Relaxed structures from a DFT study of these cases:
- Ti on Ta's site in TaSi2 (P6222)
- Ti on Si's site in TaSi2 (P6222)

They can include metastable forms and reference structures, such as a clean host or a free molecule. Learned potentials proposed many of the starting structures, and made any amorphous part.

A periodic cell (Si162Ta80Ti), relaxed in r2SCAN:
243
Lattice="14.3266 0 0 -7.1633 12.4072 0 0 0 19.6811" pbc="T T T"
Si 1.111 0.667 1.095
Si 5.911 0.656 1.093
Si 10.693 0.659 1.093
Ti -1.194 2.068 1.093
Ta 3.586 2.069 1.095
Ta 8.353 2.067 1.095
Si 1.246 3.477 1.093
Si 6.028 3.48 1.093
Si 10.828 3.469 1.095
Si -1.255 4.765 1.092
Si 3.52 4.789 1.093
Si 8.305 4.789 1.092
Ta -3.58 6.201 1.093
Ta 1.197 6.207 1.092
Ta 5.971 6.204 1.093
Si -1.136 7.609 1.094
Si 3.639 7.616 1.093
Si 8.416 7.616 1.093
Si -3.641 8.927 1.093
Si 1.136 8.927 1.093
Si 5.912 8.934 1.094
Ta -5.971 10.342 1.093
Ta -1.195 10.339 1.093
Ta 3.579 10.336 1.092
Si -3.529 11.754 1.092
Si 1.256 11.753 1.093
Si 6.03 11.778 1.092
Ta 2.386 0.003 3.279
Ta 7.163 0 3.279
Ta 11.938 0.005 3.282
Si -0.016 1.337 3.263
Si 4.775 1.313 3.281
Si 9.551 1.312 3.279
Si 2.388 2.823 3.279
Si 7.164 2.823 3.281
Si 11.955 2.799 3.263
Ta 0.001 4.131 3.282
Ta 4.776 4.136 3.279
Ta 9.553 4.133 3.279
Si -2.384 5.445 3.28
Si 2.389 5.446 3.278
Si 7.166 5.446 3.279
Si -0.001 6.957 3.279
Si 4.776 6.96 3.28
Si 9.552 6.957 3.281
Ta -2.388 8.27 3.279
Ta 2.388 8.271 3.28
Ta 7.164 8.273 3.279
Si -4.776 9.586 3.281
Si -0.001 9.583 3.28
Si 4.776 9.586 3.279
Si -2.39 11.097 3.279
Si 2.387 11.097 3.278
Si 7.159 11.098 3.28
Si 3.639 0.656 5.466
Si 8.415 0.656 5.466
Si 13.195 0.657 5.465
Ta 1.194 2.067 5.464
Ta 5.969 2.068 5.468
Ta 10.744 2.069 5.464
Si -1.256 3.479 5.465
Si 3.524 3.48 5.466
Si 8.3 3.48 5.466
Si 1.251 4.791 5.466
Si 6.028 4.792 5.466
Si 10.804 4.79 5.465
Ta -1.195 6.205 5.469
Ta 3.581 6.204 5.466
Ta 8.358 6.203 5.467
Si -3.639 7.616 5.467
Si 1.136 7.615 5.466
Si 5.912 7.616 5.467
Si -1.136 8.927 5.467
Si 3.64 8.928 5.466
Si 8.415 8.927 5.467
Ta -3.582 10.34 5.467
Ta 1.194 10.339 5.466
Ta 5.97 10.338 5.469
Si -6.029 11.753 5.465
Si -1.252 11.751 5.466
Si 3.524 11.752 5.466
Si 1.136 0.656 7.653
Si 5.912 0.656 7.654
Si 10.687 0.657 7.652
Ta -1.194 2.068 7.654
Ta 3.581 2.068 7.653
Ta 8.357 2.068 7.653
Si 1.251 3.479 7.652
Si 6.027 3.48 7.654
Si 10.803 3.479 7.653
Si -1.251 4.79 7.653
Si 3.524 4.791 7.653
Si 8.299 4.791 7.654
Ta -3.581 6.203 7.653
Ta 1.194 6.203 7.653
Ta 5.969 6.203 7.654
Si -1.136 7.616 7.654
Si 3.639 7.616 7.653
Si 8.415 7.615 7.654
Si -3.639 8.928 7.654
Si 1.136 8.927 7.653
Si 5.912 8.927 7.654
Ta -5.97 10.339 7.653
Ta -1.194 10.339 7.654
Ta 3.582 10.34 7.653
Si -3.524 11.751 7.654
Si 1.252 11.752 7.653
Si 6.027 11.753 7.653
Ta 2.388 0 9.841
Ta 7.163 0 9.84
Ta 11.939 0 9.84
Si 0 1.312 9.841
Si 4.775 1.312 9.84
Si 9.551 1.312 9.84
Si 2.388 2.824 9.84
Si 7.163 2.824 9.84
Si 11.939 2.824 9.841
Ta 0 4.135 9.84
Ta 4.776 4.136 9.84
Ta 9.551 4.136 9.841
Si -2.388 5.448 9.84
Si 2.388 5.447 9.84
Si 7.163 5.447 9.84
Si 0 6.96 9.84
Si 4.775 6.96 9.84
Si 9.551 6.959 9.84
Ta -2.388 8.271 9.841
Ta 2.388 8.271 9.841
Ta 7.163 8.272 9.841
Si -4.776 9.583 9.84
Si 0 9.583 9.84
Si 4.775 9.583 9.84
Si -2.388 11.096 9.84
Si 2.388 11.095 9.84
Si 7.163 11.095 9.84
Si 3.639 0.656 12.027
Si 8.415 0.656 12.028
Si 13.19 0.656 12.027
Ta 1.194 2.068 12.028
Ta 5.969 2.068 12.027
Ta 10.745 2.068 12.028
Si -1.252 3.48 12.027
Si 3.524 3.48 12.028
Si 8.299 3.48 12.027
Si 1.252 4.792 12.028
Si 6.027 4.791 12.028
Si 10.803 4.791 12.028
Ta -1.194 6.204 12.027
Ta 3.582 6.204 12.027
Ta 8.357 6.204 12.027
Si -3.639 7.615 12.028
Si 1.136 7.615 12.027
Si 5.911 7.616 12.027
Si -1.136 8.927 12.027
Si 3.64 8.927 12.027
Si 8.415 8.928 12.028
Ta -3.582 10.339 12.027
Ta 1.194 10.339 12.027
Ta 5.969 10.339 12.027
Si -6.027 11.751 12.028
Si -1.252 11.752 12.028
Si 3.524 11.751 12.028
Si 1.135 0.657 14.215
Si 5.912 0.656 14.214
Si 10.688 0.656 14.216
Ta -1.194 2.068 14.213
Ta 3.581 2.068 14.215
Ta 8.358 2.068 14.215
Si 1.251 3.48 14.216
Si 6.027 3.48 14.214
Si 10.804 3.479 14.215
Si -1.251 4.792 14.215
Si 3.523 4.792 14.215
Si 8.299 4.792 14.214
Ta -3.582 6.203 14.215
Ta 1.194 6.203 14.215
Ta 5.969 6.203 14.214
Si -1.136 7.615 14.214
Si 3.64 7.615 14.214
Si 8.415 7.616 14.214
Si -3.639 8.927 14.214
Si 1.136 8.928 14.214
Si 5.911 8.927 14.214
Ta -5.969 10.34 14.215
Ta -1.194 10.34 14.214
Ta 3.582 10.339 14.215
Si -3.523 11.751 14.214
Si 1.252 11.751 14.215
Si 6.027 11.751 14.215
Ta 7.163 0.001 16.402
Ta 11.939 -0.001 16.404
Si -0.003 1.309 16.403
Si 4.775 1.312 16.401
Si 9.552 1.312 16.402
Si 2.387 2.824 16.402
Si 7.164 2.824 16.401
Si 11.941 2.827 16.403
Ta -0.001 4.137 16.404
Ta 4.776 4.135 16.402
Ta 9.551 4.137 16.399
Si -2.387 5.445 16.403
Si 2.388 5.448 16.402
Si 7.163 5.448 16.401
Si 0 6.959 16.402
Si 4.776 6.96 16.401
Si 9.551 6.96 16.401
Ta -2.387 8.27 16.401
Ta 2.388 8.271 16.4
Ta 7.163 8.272 16.401
Si -4.775 9.583 16.401
Si 0 9.583 16.401
Si 4.776 9.584 16.402
Si -2.388 11.095 16.401
Si 2.388 11.095 16.402
Si 7.163 11.098 16.403
Ta -4.775 12.406 16.399
Si 3.636 0.657 18.589
Si 8.416 0.655 18.589
Si 13.177 0.682 18.605
Ta 1.19 2.071 18.586
Ta 5.969 2.068 18.588
Ta 10.749 2.065 18.586
Si -1.238 3.454 18.605
Si 3.523 3.481 18.589
Si 8.303 3.479 18.589
Si 1.251 4.792 18.589
Si 6.028 4.792 18.588
Si 10.803 4.787 18.588
Ta -1.192 6.2 18.589
Ta 3.582 6.204 18.589
Ta 8.358 6.203 18.588
Si -3.638 7.614 18.587
Si 1.137 7.615 18.586
Si 5.911 7.619 18.589
Si -1.136 8.924 18.589
Si 3.639 8.928 18.586
Si 8.413 8.929 18.587
Ta -3.583 10.34 18.588
Ta 1.193 10.339 18.589
Ta 5.968 10.343 18.589
Si -6.028 11.756 18.588
Si -1.252 11.751 18.588
Si 3.524 11.751 18.589

A periodic cell (Si161Ta81Ti), relaxed in r2SCAN:
243
Lattice="14.3266 0 0 -7.1633 12.4072 0 0 0 19.6811" pbc="T T T"
Ta 3.618 2.056 0.99
Si 1.175 0.71 1.103
Si 5.914 0.652 1.088
Si 10.687 0.656 1.091
Ta 8.358 2.067 1.091
Ta 13.12 2.061 1.086
Si 1.243 3.48 1.067
Si 6.02 3.474 1.085
Si 10.801 3.478 1.094
Si -1.255 4.787 1.069
Si 3.511 4.757 1.117
Si 8.297 4.791 1.092
Ta 1.198 6.215 1.083
Ta 5.965 6.201 1.092
Ta 10.74 6.203 1.092
Si -1.138 7.614 1.091
Si 3.641 7.618 1.093
Si 8.413 7.615 1.094
Si -3.637 8.928 1.09
Si 1.137 8.931 1.091
Si 5.913 8.928 1.094
Ta -5.973 10.344 1.09
Ta -1.188 10.337 1.09
Ta 3.584 10.344 1.095
Si -3.512 11.753 1.072
Si 1.253 11.751 1.094
Si 6.031 11.756 1.091
Ta 7.16 0.008 3.28
Ta 11.942 0.008 3.28
Si 0.042 1.339 3.296
Si 4.734 1.339 3.264
Si 9.551 1.315 3.28
Ti 2.388 2.71 3.28
Si 7.161 2.819 3.279
Si 11.941 2.819 3.282
Ta 9.551 4.139 3.28
Ta -0.028 4.153 3.252
Ta 4.803 4.153 3.309
Si -2.383 5.444 3.276
Si 2.388 5.437 3.28
Si 7.158 5.444 3.285
Si 0.002 6.961 3.278
Si 4.773 6.961 3.282
Si 9.551 6.956 3.28
Ta -2.388 8.274 3.28
Ta 2.388 8.265 3.28
Ta 7.163 8.274 3.281
Si -4.776 9.587 3.28
Si 0.001 9.585 3.281
Si 4.775 9.585 3.28
Si -2.378 11.1 3.279
Si 2.388 11.103 3.28
Si 7.154 11.1 3.281
Ta -4.776 12.334 3.28
Si 1.265 4.757 5.443
Si 3.6 0.71 5.458
Si 8.415 0.656 5.469
Si 13.189 0.652 5.472
Ta 5.982 2.061 5.475
Ta 10.744 2.067 5.469
Si -1.245 3.474 5.475
Si 3.533 3.48 5.493
Si 8.301 3.478 5.467
Si 6.031 4.787 5.491
Si 10.805 4.791 5.468
Ta -1.19 6.201 5.469
Ta 3.578 6.215 5.477
Ta 8.362 6.203 5.468
Si -3.638 7.615 5.467
Si 1.134 7.618 5.467
Si 5.913 7.614 5.469
Si -1.138 8.928 5.466
Si 3.638 8.931 5.469
Si 8.413 8.928 5.471
Ta -3.578 10.344 5.471
Ta 1.191 10.344 5.465
Ta 5.963 10.337 5.47
Si -6.039 11.753 5.488
Si -1.256 11.755 5.469
Si 3.523 11.751 5.466
Ta 1.157 2.056 5.57
Si 1.131 0.643 7.693
Si 5.905 0.653 7.657
Si 10.686 0.656 7.657
Ta -1.193 2.064 7.668
Ta 3.581 2.066 7.682
Ta 8.356 2.067 7.656
Si 1.266 3.499 7.686
Si 6.029 3.474 7.664
Si 10.806 3.478 7.657
Si -1.251 4.791 7.656
Si 3.521 4.791 7.658
Si 8.3 4.79 7.655
Ta -3.581 6.202 7.655
Ta 1.198 6.208 7.652
Ta 5.968 6.203 7.661
Si -1.136 7.613 7.653
Si 3.637 7.62 7.659
Si 8.415 7.613 7.655
Si -3.64 8.928 7.655
Si 1.134 8.929 7.652
Si 5.914 8.927 7.658
Ta -1.198 10.337 7.654
Ta 3.584 10.341 7.657
Ta 8.356 10.333 7.661
Si 6.025 11.749 7.663
Si -3.526 11.757 7.654
Si 1.252 11.75 7.654
Ta 7.165 -0.001 9.841
Ta 11.937 -0.001 9.847
Si 4.777 1.31 9.85
Si 9.551 1.312 9.842
Si 7.165 2.823 9.843
Si 11.937 2.824 9.845
Ta 4.776 4.14 9.847
Ta 9.551 4.136 9.842
Si -2.388 5.447 9.841
Si 7.165 5.447 9.843
Si 2.388 5.454 9.846
Si 0.001 6.96 9.838
Si 4.774 6.961 9.845
Si 9.551 6.959 9.841
Ta -2.387 8.27 9.84
Ta 2.386 8.274 9.842
Ta 7.164 8.27 9.843
Si -4.774 9.582 9.844
Si -0.001 9.583 9.84
Si 4.776 9.583 9.844
Si -2.389 11.094 9.839
Si 2.387 11.096 9.841
Si 7.162 11.093 9.847
Si -0.002 1.312 9.851
Si 2.387 2.829 9.855
Ta -0.004 4.139 9.852
Ta -4.773 12.403 9.855
Si 3.642 0.655 12.031
Si 8.415 0.656 12.027
Si 13.189 0.654 12.032
Ta 1.193 2.068 12.032
Ta 5.971 2.069 12.028
Ta 10.745 2.067 12.029
Si -1.254 3.48 12.031
Si 3.525 3.483 12.03
Si 8.3 3.481 12.028
Si 1.253 4.794 12.029
Si 6.029 4.793 12.03
Si 10.803 4.792 12.028
Ta -1.194 6.204 12.026
Ta 3.583 6.206 12.03
Ta 8.358 6.204 12.029
Si -3.639 7.616 12.027
Si 1.134 7.618 12.027
Si 5.912 7.617 12.029
Si -1.136 8.927 12.026
Si 3.639 8.928 12.028
Si 8.416 8.926 12.028
Ta -3.581 10.338 12.028
Ta 1.193 10.34 12.027
Ta 5.968 10.338 12.03
Si -6.03 11.75 12.032
Si -1.251 11.75 12.025
Si 3.522 11.751 12.029
Si 1.134 0.655 14.211
Si 5.913 0.654 14.21
Si 10.687 0.656 14.214
Ta 3.582 2.068 14.21
Ta 8.357 2.067 14.212
Ta 13.131 2.069 14.213
Si 1.251 3.483 14.212
Si 6.03 3.48 14.211
Si 10.802 3.481 14.213
Si -1.254 4.793 14.212
Si 3.522 4.794 14.212
Si 8.299 4.792 14.214
Ta -3.582 6.204 14.213
Ta 1.193 6.206 14.211
Ta 5.97 6.204 14.215
Si -1.136 7.617 14.212
Si 3.641 7.618 14.214
Si 8.415 7.616 14.214
Si -3.64 8.926 14.213
Si 1.136 8.928 14.213
Si 5.911 8.927 14.216
Ta -5.97 10.338 14.214
Ta -1.192 10.338 14.211
Ta 3.583 10.34 14.215
Si -3.521 11.75 14.21
Si 1.254 11.751 14.213
Si 6.027 11.75 14.216
Ta 7.165 -0.001 16.395
Ta 11.938 -0.001 16.4
Si -0.001 1.31 16.392
Si 4.777 1.312 16.391
Si 9.551 1.312 16.4
Si 2.388 2.829 16.386
Si 7.166 2.824 16.396
Si 11.937 2.823 16.398
Ta 0 4.14 16.394
Ta 4.779 4.139 16.39
Ta 9.551 4.136 16.399
Si -2.389 5.447 16.398
Si 7.164 5.447 16.401
Si 2.388 5.454 16.396
Si 0.002 6.961 16.397
Si 4.774 6.96 16.403
Si 9.551 6.959 16.4
Ta -2.388 8.27 16.398
Ta 2.389 8.274 16.399
Ta 7.163 8.27 16.401
Si -4.777 9.582 16.398
Si 0 9.583 16.398
Si 4.776 9.583 16.401
Si -2.387 11.093 16.395
Si 2.389 11.096 16.4
Si 7.165 11.094 16.402
Ta -4.778 12.403 16.387
Si 3.645 0.643 18.548
Si 8.416 0.656 18.585
Si 13.197 0.653 18.584
Ta 1.194 2.066 18.559
Ta 5.968 2.064 18.573
Ta 10.746 2.067 18.586
Si -1.254 3.474 18.577
Si 3.509 3.499 18.556
Si 8.296 3.478 18.585
Si 1.255 4.791 18.583
Si 6.026 4.791 18.585
Si 10.802 4.79 18.587
Ta -1.192 6.203 18.581
Ta 3.578 6.208 18.589
Ta 8.357 6.202 18.586
Si -3.639 7.613 18.586
Si 1.138 7.62 18.582
Si 5.911 7.613 18.588
Si -1.139 8.927 18.584
Si 3.641 8.929 18.589
Si 8.415 8.928 18.587
Ta -3.581 10.333 18.58
Ta 1.191 10.341 18.585
Ta 5.973 10.337 18.587
Si -1.249 11.749 18.579
Si -6.025 11.757 18.588
Si 3.524 11.75 18.587
